Relaxed surfaces of Sc5SbTe4 (I4/m)

Miller indices refer to the conventional cell with roughly a = 9.3 Å, c = 5.9 Å. A slab's termination, or an adsorbate's site, needn't be the most stable one. Unless it was free, the lattice is the bulk crystal's, which may come from another functional.

A (310) slab with SbSc3Te4 beyond the crystal's formula (8 Sb, 38 Sc and 32 Te atoms), relaxed in r2SCAN+rVV10:
78
Lattice="11.7156 0 0 2.9289 14.6614 0 0 0 23.8583" pbc="T T F"
Te 2.914 2.895 7.2
Te 8.795 2.886 7.221
Sb 5.847 5.887 7.181
Sb 11.72 5.876 7.205
Te 11.707 0.036 7.273
Te 5.855 0.129 7.337
Te 2.92 8.81 7.348
Te 5.782 11.704 7.316
Te 8.785 8.733 7.401
Te 11.766 11.699 7.407
Sc 5.85 3.068 7.799
Sc 11.718 3.061 7.816
Sc 2.928 5.82 7.791
Sc 8.782 5.825 7.776
Sc 5.882 8.706 7.787
Sc 11.68 8.703 7.801
Sc 2.917 11.761 7.844
Sc 5.876 14.628 7.81
Sc 11.686 14.62 7.819
Sc 2.917 2.922 10.132
Sc 5.844 5.842 10.107
Sc 11.723 5.822 10.128
Sc 0.002 -0.001 10.24
Sc 8.795 2.907 10.16
Sc 5.859 11.816 10.221
Sc 5.857 0.004 10.256
Sc 2.929 8.772 10.317
Sc 8.788 8.787 10.328
Sc 11.701 11.803 10.362
Te 8.784 11.724 10.463
Sb 2.93 0.033 10.593
Sb 8.786 0.023 10.601
Te 5.856 2.941 10.647
Te 2.927 5.847 10.641
Te 8.784 5.843 10.627
Te 5.856 8.809 10.604
Te 11.717 8.798 10.615
Te 11.715 2.924 10.661
Te 2.925 11.718 10.655
Te 5.856 -0.001 13.243
Te 2.931 2.95 13.218
Te 8.789 2.954 13.231
Te 5.858 5.873 13.197
Te 11.717 5.856 13.212
Te 5.862 11.74 13.204
Sb 2.928 8.764 13.265
Sb 8.787 8.774 13.257
Te 2.93 14.649 13.255
Te 11.719 11.735 13.395
Sc 2.929 0.025 13.542
Sc 8.786 0.01 13.531
Sc 8.802 11.656 13.496
Sc 5.856 8.797 13.618
Sc 11.717 8.793 13.602
Sc 2.928 11.642 13.637
Sc 5.85 2.975 13.73
Sc 2.941 5.875 13.726
Sc 8.778 5.889 13.698
Sc 11.73 2.955 13.752
Sc 5.855 5.736 16.043
Sc 2.911 8.831 16.049
Sc 8.817 8.838 16.039
Sc 5.87 11.697 16.015
Sc 5.893 0.094 16.057
Sc 11.691 0.091 16.072
Sc 2.929 2.977 16.068
Sc 8.791 2.972 16.082
Sc 11.723 5.729 16.06
Te 8.788 0.064 16.457
Te 11.718 8.668 16.521
Te 3.004 11.755 16.543
Te 8.736 11.759 16.451
Te 5.866 14.648 16.51
Te 8.778 5.911 16.637
Te 5.867 8.761 16.585
Sb 5.854 2.921 16.653
Sb 11.726 2.91 16.678
Te 2.943 5.902 16.658

A (310) slab with SbScTe4 beyond the crystal's formula (8 Sb, 36 Sc and 32 Te atoms), relaxed in r2SCAN+rVV10:
76
Lattice="11.7156 0 0 2.9289 14.6614 0 0 0 23.8583" pbc="T T F"
Sb 5.843 5.887 7.239
Te 11.707 0.042 7.325
Te 2.91 2.914 7.349
Te 8.793 2.903 7.346
Sb 11.717 5.879 7.336
Te 5.781 11.708 7.349
Te 5.852 0.146 7.361
Te 2.918 8.827 7.393
Te 8.783 8.764 7.429
Te 11.758 11.709 7.423
Sc 11.707 3.045 7.837
Sc 5.852 3.084 7.793
Sc 2.952 5.862 7.774
Sc 8.753 5.866 7.765
Sc 5.888 8.697 7.771
Sc 11.676 8.732 7.808
Sc 2.91 11.767 7.848
Sc 5.875 14.623 7.813
Sc 11.685 14.616 7.827
Sc 5.859 0.02 10.318
Sc 11.712 0.012 10.337
Sc 2.914 2.906 10.346
Sc 8.799 2.909 10.343
Sc 11.712 5.825 10.309
Sc 5.867 11.79 10.285
Sc 2.93 8.791 10.402
Sc 8.778 8.8 10.39
Te 8.786 11.73 10.435
Sc 11.694 11.799 10.405
Sb 2.932 0.014 10.568
Sb 8.784 0.015 10.587
Te 5.856 2.979 10.588
Te 2.965 5.86 10.557
Te 8.748 5.857 10.557
Te 5.854 8.801 10.553
Te 11.714 8.806 10.605
Te 2.922 11.727 10.641
Te 11.714 2.928 10.663
Te 5.859 5.868 13.195
Te 5.865 11.731 13.217
Te 2.893 2.937 13.301
Te 8.826 2.94 13.301
Te 11.717 5.818 13.27
Sb 2.926 8.783 13.291
Sb 8.789 8.782 13.272
Te 2.933 14.657 13.305
Te 8.788 14.652 13.254
Te 11.716 11.728 13.424
Sc 2.927 0.006 13.456
Sc 5.861 2.972 13.549
Sc 2.944 5.891 13.513
Sc 8.774 5.888 13.516
Sc 5.861 8.785 13.521
Sc 11.714 8.777 13.54
Sc 8.809 11.659 13.453
Sc 11.724 14.658 13.469
Sc 2.92 11.668 13.573
Sc 5.866 5.752 16.021
Sc 2.911 8.835 16.045
Sc 8.817 8.842 16.031
Sc 5.876 11.691 16.01
Sc 5.897 0.065 16.05
Sc 11.686 0.1 16.087
Sc 2.906 2.935 16.084
Sc 8.82 2.931 16.093
Sc 11.721 5.712 16.065
Te 8.791 0.033 16.429
Te 8.745 11.749 16.436
Sb 5.857 2.918 16.522
Te 2.948 5.883 16.509
Te 8.781 5.894 16.512
Te 11.721 8.651 16.497
Te 5.866 8.755 16.533
Te 3.006 11.75 16.51
Te 5.868 14.631 16.465
Sb 11.73 2.91 16.619

A (310) slab with Sc12Te16 beyond the crystal's formula (6 Sb, 42 Sc and 40 Te atoms), relaxed in r2SCAN+rVV10:
88
Lattice="11.7156 0 0 2.9289 14.6614 0 0 0 26.7906" pbc="T T F"
Te 5.847 11.993 7.247
Te 11.719 11.741 7.325
Te 8.786 14.363 7.272
Te 8.61 2.866 7.361
Te 3.139 2.97 7.38
Te 2.935 14.623 7.403
Te 8.573 8.741 7.459
Te 3.101 8.855 7.47
Sc 8.818 0.001 7.746
Sc 2.91 0.166 7.843
Sc 5.871 2.397 7.831
Sc 8.81 11.539 7.844
Sc 2.895 11.711 7.811
Sc 5.843 9.309 7.888
Te 11.711 8.745 10.236
Sc 11.72 11.723 10.24
Sc 5.875 11.789 10.24
Sc 5.839 0.03 10.302
Sc 8.797 2.838 10.255
Sc 2.944 2.857 10.285
Te 11.723 3.008 10.317
Te 2.951 5.847 10.297
Te 8.764 5.832 10.285
Sc 11.714 0.059 10.354
Sc 2.911 8.787 10.406
Sc 8.788 8.782 10.406
Sb 11.711 14.631 10.51
Sb 2.918 -0.001 10.618
Te 5.872 2.994 10.577
Te 5.849 8.813 10.648
Te 8.795 11.745 10.637
Te 2.937 11.75 10.616
Sc 11.712 5.897 10.734
Sc 5.858 5.907 10.838
Sc 2.925 5.933 13.218
Sc 8.795 5.942 13.2
Sc 11.713 8.778 13.205
Te 11.713 11.721 13.179
Sc 8.793 0.021 13.327
Sc 11.718 2.897 13.302
Te 8.787 2.964 13.348
Te 5.857 11.747 13.257
Te 2.928 2.964 13.362
Sb 2.929 8.797 13.395
Sb 8.787 8.797 13.395
Te 2.93 14.63 13.428
Te 8.787 14.63 13.443
Sc 2.926 0.036 13.488
Sc 5.851 2.911 13.463
Te 11.716 5.846 13.534
Te 5.86 5.873 13.612
Sc 5.861 8.816 13.585
Sc 2.933 11.661 13.573
Sc 8.778 11.652 13.59
Sc 11.715 11.687 15.953
Te 11.725 8.781 16.143
Sc 5.861 11.696 16.057
Sb 11.726 2.933 16.172
Te 2.921 5.844 16.175
Te 8.778 5.848 16.153
Te 11.701 14.6 16.213
Sb 5.863 2.963 16.281
Sc 2.93 2.873 16.437
Sc 2.947 8.806 16.385
Sc 8.786 8.812 16.384
Sc 5.847 0.095 16.535
Sc 11.701 0.076 16.506
Sc 8.806 2.902 16.489
Te 2.907 11.747 16.494
Te 8.809 11.762 16.506
Te 5.851 14.585 16.473
Sc 11.698 5.805 16.551
Sc 5.854 5.871 16.551
Te 5.862 8.848 16.555
Sc 11.734 2.766 18.947
Sc 8.764 6.054 18.946
Sc 11.73 8.284 18.902
Sc 8.773 0.535 18.959
Sc 5.826 2.931 19.045
Sc 2.963 5.882 18.98
Te 2.757 8.739 19.321
Te 9 8.853 19.331
Te 6.034 0.066 19.429
Te 2.923 2.97 19.388
Te 14.434 14.624 19.411
Te 8.787 3.23 19.518
Te 11.726 5.6 19.544
Te 5.855 5.852 19.465

A (310) slab with SbSc3Te4 beyond the crystal's formula (4 Sb, 18 Sc and 16 Te atoms), relaxed in r2SCAN+rVV10:
38
Lattice="5.8578 0 0 2.9289 14.6614 0 0 0 23.7669" pbc="T T F"
Sb 2.929 2.996 7.2
Te 2.929 14.614 7.212
Te 5.858 11.903 7.322
Te 5.858 5.789 7.407
Te 2.929 8.769 7.413
Sc 5.858 2.895 7.742
Sc 2.929 5.885 7.733
Sc 2.929 11.586 7.717
Sc 2.929 0.169 7.763
Sc 5.858 0.017 10.148
Sc 2.929 2.881 10.125
Sc 5.858 11.714 10.241
Sc 5.858 5.885 10.336
Sc 2.929 8.86 10.264
Te 2.929 5.86 10.549
Te 5.858 8.794 10.472
Sb 2.929 11.759 10.502
Te 5.858 2.94 10.586
Te 5.858 14.65 10.601
Te 2.929 2.944 13.166
Te 5.858 11.733 13.218
Te 2.929 14.654 13.181
Sb 5.858 5.834 13.264
Te 2.929 8.799 13.295
Sc 2.929 11.709 13.431
Sc 2.929 5.88 13.526
Sc 5.858 8.734 13.503
Sc 2.929 0.051 13.642
Sc 5.858 2.915 13.619
Sc 5.858 0.037 16.025
Sc 2.929 2.763 16.004
Sc 5.858 6.008 16.05
Sc 5.858 11.708 16.034
Te 2.929 5.691 16.445
Te 5.858 8.824 16.354
Te 2.929 11.805 16.36
Te 5.858 2.98 16.555
Sb 5.858 14.598 16.567

A (310) slab with Sc4Te8 beyond the crystal's formula (6 Sb, 34 Sc and 32 Te atoms), relaxed in r2SCAN+rVV10:
72
Lattice="11.7156 0 0 2.9289 14.6614 0 0 0 23.8583" pbc="T T F"
Te 5.829 11.754 7.326
Te 11.688 11.799 7.336
Te 5.814 0.011 7.386
Te 8.769 2.849 7.45
Te 2.975 3.01 7.352
Te 2.99 8.723 7.377
Te 8.745 8.921 7.435
Te 2.924 14.548 7.362
Sb 6.096 5.88 7.477
Sc 5.937 3.023 7.713
Sc 8.786 0.036 7.83
Sc 2.882 0.071 7.84
Sc 3.361 5.867 7.791
Sc 5.922 8.711 7.815
Sc 2.873 11.66 7.814
Sc 8.786 11.733 7.837
Sc 11.706 0.036 10.293
Sc 2.926 2.862 10.321
Sc 8.835 8.766 10.319
Sc 11.709 11.742 10.251
Sc 5.846 11.807 10.282
Sc 5.837 0.016 10.436
Sc 8.826 2.878 10.371
Te 11.722 2.976 10.389
Te 8.815 5.842 10.445
Sc 5.897 5.884 10.434
Sc 2.918 8.763 10.354
Te 11.729 8.774 10.37
Te 5.87 2.943 10.482
Sb 2.914 0.005 10.608
Te 2.922 5.828 10.573
Sc 11.675 5.879 10.627
Te 5.877 8.83 10.619
Te 2.921 11.72 10.606
Te 8.78 11.734 10.638
Sb 11.702 14.644 10.619
Sc 5.898 2.918 13.232
Sb 8.8 8.814 13.24
Te 11.723 11.725 13.22
Te 14.625 14.628 13.239
Te 2.936 2.968 13.285
Sb 2.944 8.792 13.25
Te 5.865 11.738 13.253
Sc 11.676 2.913 13.424
Te 8.758 2.955 13.413
Te 11.703 5.854 13.377
Sc 11.737 8.781 13.422
Sc 2.939 0.034 13.504
Te 5.844 0.023 13.488
Sc 8.739 0.031 13.539
Te 5.852 5.821 13.469
Sc 2.931 5.935 13.538
Sc 8.747 5.919 13.487
Sc 5.868 8.761 13.565
Sc 2.94 11.652 13.576
Sc 8.794 11.716 13.607
Sc 11.651 0.086 16.043
Sc 2.976 8.726 16.019
Sc 8.788 8.76 16.029
Sc 11.716 11.725 16.021
Sc 5.914 11.799 16.044
Sc 2.497 2.93 16.068
Sc 11.636 5.774 16.145
Sb 11.478 2.917 16.381
Te 8.804 5.948 16.409
Te 11.757 14.537 16.423
Te 2.868 0.074 16.481
Te 2.883 5.786 16.506
Te 11.759 8.786 16.473
Te 5.862 8.911 16.496
Te 2.958 11.705 16.532
Te 8.814 11.66 16.522

A (310) slab with Sc4Te4 beyond the crystal's formula (8 Sb, 44 Sc and 36 Te atoms), relaxed in r2SCAN+rVV10:
88
Lattice="5.8578 0 0 0 29.3228 0 0 0 26.7906" pbc="T T F"
Te 0 29.057 7.082
Te 0 17.846 7.165
Sb 2.929 20.572 7.202
Te 2.929 26.296 7.224
Te 2.929 2.839 7.266
Te 2.929 14.791 7.301
Te 0 23.499 7.297
Sc 0 15.155 7.733
Sc 2.929 17.736 7.749
Sc 0 20.65 7.736
Sc 0 2.4 7.787
Sc 2.929 23.353 7.757
Sc 0 26.322 7.82
Sc 2.929 29.253 7.762
Sc 0 0.042 10.108
Sc 2.929 2.776 10.195
Te 0 8.83 10.21
Sc 0 17.503 10.175
Sc 2.929 20.569 10.166
Sc 2.929 26.442 10.204
Te 2.929 5.847 10.332
Te 2.929 11.702 10.291
Sc 2.929 14.68 10.278
Sc 0 23.419 10.335
Sb 0 14.6 10.448
Te 0 3.033 10.531
Te 0 20.476 10.526
Te 2.929 23.493 10.545
Sb 2.929 29.272 10.531
Sc 0 11.695 10.636
Te 2.929 17.633 10.563
Te 0 26.397 10.588
Sc 0 6.022 10.714
Sc 2.929 8.78 10.67
Sc 2.929 0.033 13.326
Sc 0 14.697 13.291
Te 2.929 2.973 13.38
Te 0 5.859 13.43
Sc 2.929 5.927 13.412
Sc 0 8.797 13.395
Sb 2.929 8.797 13.395
Te 0 11.734 13.361
Sc 2.929 11.666 13.379
Te 2.929 14.62 13.411
Te 0 17.619 13.391
Te 2.929 20.52 13.356
Sc 0 20.621 13.36
Sb 0 23.458 13.395
Sc 2.929 23.458 13.395
Sc 0 26.296 13.43
Te 2.929 26.396 13.435
Te 0 29.297 13.4
Sc 0 2.896 13.5
Sc 2.929 17.56 13.464
Sc 2.929 8.814 16.121
Sc 0 11.572 16.076
Sc 0 5.899 16.155
Te 0 20.519 16.203
Te 2.929 23.424 16.245
Te 2.929 29.284 16.227
Sb 0 2.993 16.343
Te 0 14.561 16.26
Sb 2.929 17.644 16.26
Te 0 26.44 16.265
Sc 2.929 2.914 16.513
Te 2.929 5.892 16.499
Te 2.929 11.746 16.458
Sc 0 23.498 16.455
Sc 0 0.091 16.616
Te 0 8.764 16.581
Sc 2.929 14.818 16.595
Sc 2.929 20.474 16.587
Sc 2.929 26.348 16.625
Sc 0 17.552 16.682
Sc 0 15.193 19.004
Sc 2.929 17.664 19.029
Sc 0 20.595 18.971
Sc 2.929 23.564 19.034
Sc 2.929 29.181 19.041
Sc 0 2.439 19.058
Sc 0 26.267 19.055
Te 2.929 2.803 19.49
Te 2.929 14.755 19.525
Te 0 23.418 19.494
Te 2.929 20.621 19.566
Sb 2.929 26.344 19.588
Te 0 29.071 19.626
Te 0 17.86 19.709

A (310) slab with Sc6Te8 beyond the crystal's formula (6 Sb, 36 Sc and 32 Te atoms), relaxed in r2SCAN+rVV10:
74
Lattice="11.7156 0 0 2.9289 14.6614 0 0 0 23.8583" pbc="T T F"
Te 5.864 11.705 7.24
Te 2.916 2.986 7.316
Te 8.809 3.017 7.317
Sb 5.86 5.871 7.264
Te 11.704 11.837 7.331
Te 2.94 14.525 7.325
Te 8.781 14.653 7.321
Te 2.922 8.718 7.376
Te 8.785 8.754 7.385
Sc 5.862 2.995 7.709
Sc 2.922 0.055 7.817
Sc 8.796 0.084 7.807
Sc 3.195 5.855 7.84
Sc 8.524 5.884 7.837
Sc 5.854 8.718 7.834
Sc 2.93 11.624 7.81
Sc 8.784 11.669 7.83
Sc 0.006 0.034 10.241
Sc 2.937 2.847 10.247
Sc 5.872 11.77 10.184
Sc 11.702 11.768 10.237
Sc 5.856 0.013 10.346
Sc 8.78 2.875 10.255
Sc 5.857 5.885 10.275
Sc 2.92 8.746 10.331
Sc 8.794 8.773 10.338
Te 11.714 8.788 10.439
Te 5.858 2.94 10.484
Te 11.716 2.974 10.476
Te 2.923 5.817 10.63
Te 8.792 5.838 10.627
Sc 11.714 5.886 10.613
Te 5.857 8.819 10.645
Te 2.933 11.72 10.621
Te 8.783 11.729 10.635
Sb 5.854 14.642 10.599
Sb 11.722 14.658 10.589
Sc 5.859 2.911 13.245
Te 2.935 2.98 13.228
Te 8.782 2.959 13.231
Te 5.853 11.738 13.237
Te 11.719 11.729 13.224
Te 2.93 14.639 13.213
Sb 2.932 8.817 13.259
Sb 8.78 8.801 13.269
Te 5.859 0.009 13.42
Te 5.857 5.822 13.383
Te 11.716 5.857 13.375
Sc 8.779 0.024 13.52
Sc 2.937 0.051 13.527
Sc 11.718 8.784 13.512
Sc 11.717 2.912 13.584
Sc 2.921 5.95 13.612
Sc 8.793 5.922 13.603
Sc 5.852 8.763 13.617
Sc 8.8 11.69 13.622
Sc 2.915 11.688 13.674
Sc 11.72 0.079 16.024
Sc 2.662 2.942 16.018
Sc 9.049 2.913 16.021
Sc 2.936 8.742 16.041
Sc 5.856 11.834 16.049
Sc 11.718 11.789 16.028
Sc 11.711 5.801 16.149
Sc 8.778 8.713 16.052
Te 8.788 0.043 16.473
Te 2.935 0.079 16.482
Te 2.941 5.811 16.543
Te 8.765 5.78 16.541
Te 11.721 8.806 16.538
Te 5.847 8.933 16.534
Te 8.798 11.621 16.527
Sb 11.714 2.926 16.595
Te 2.923 11.754 16.618
